Relaxed surfaces of Mo8S16BBr3 (R32)

Miller indices refer to the conventional cell with roughly a = 6.3 Å, c = 48.7 Å. A slab's termination, or an adsorbate's site, needn't be the most stable one. Unless it was free, the lattice is the bulk crystal's, which may come from another functional.

A (0001) slab (1 B, 3 Br, 8 Mo and 16 S atoms), relaxed in r2SCAN+rVV10 with the first 8 atoms held:
28
Lattice="6.3498 0 0 -3.1749 5.4991 0 0 0 27.3631" pbc="T T F"
S 1.589 0.914 13.555
S 4.764 0.919 13.555
S 0 3.666 13.556
S 3.172 3.666 13.555
Mo 0.003 1.832 15.11
Mo 3.175 1.833 15.109
Mo -1.59 4.58 15.11
Mo 1.587 4.586 15.11
S 0 0 7.287
S 3.175 0 7.287
S -1.588 2.75 7.287
S 1.587 2.749 7.287
Mo 0 1.833 8.842
Mo 3.175 1.833 8.842
Mo -1.587 4.583 8.842
Mo 1.587 4.583 8.842
S 0 0 10.396
S 3.175 0 10.396
S -1.587 2.75 10.396
S 1.587 2.75 10.396
S 1.591 0.911 16.665
S 4.766 0.922 16.665
S 0 3.666 16.664
S 3.168 3.666 16.665
Br 0.943 2.017 20.114
Br -1.9 3.674 20.114
B 0 3.666 20.111
Br 0.956 5.308 20.114
